Relaxed structures: PtS2 on WTe2

In the stack, the two sheets are strained by up to about 3% to share a cell.

The stack (Pt7S14Te14W7), relaxed in r2SCAN+rVV10:
42
Lattice="9.3501 0 0 4.6751 8.0975 0 0 0 23.6941" pbc="T T F"
Te 4.007 0.771 6.996
Te 10.018 1.928 6.996
Te 6.679 3.085 6.996
Te 3.339 4.242 6.996
Te 9.35 5.398 6.996
Te 6.011 6.555 6.997
Te 12.022 7.712 6.996
W 0 0 8.8
W 6.01 1.157 8.799
W 2.672 2.314 8.799
W 8.682 3.468 8.798
W 5.344 4.627 8.799
W 11.354 5.785 8.798
W 8.013 6.941 8.799
Te 4.007 0.772 10.606
Te 10.023 1.928 10.601
Te 6.679 3.081 10.605
Te 3.341 4.245 10.601
Te 9.347 5.397 10.595
Te 6.01 6.553 10.606
Te 12.019 7.715 10.604
S 5.655 0.942 14.202
S 8.986 2.098 14.208
S 2.98 3.251 14.207
S 6.321 4.413 14.204
S 9.662 5.57 14.214
S 13.001 6.723 14.205
S 6.99 7.883 14.203
Pt 0.31 0.17 15.447
Pt 3.649 1.327 15.447
Pt 6.988 2.484 15.448
Pt 10.328 3.64 15.449
Pt 4.317 4.798 15.447
Pt 7.656 5.954 15.447
Pt 10.996 7.111 15.449
S 7.658 0.557 16.691
S 1.646 1.711 16.69
S 4.984 2.869 16.692
S 8.324 4.026 16.691
S 11.664 5.183 16.69
S 5.652 6.34 16.689
S 8.993 7.496 16.692
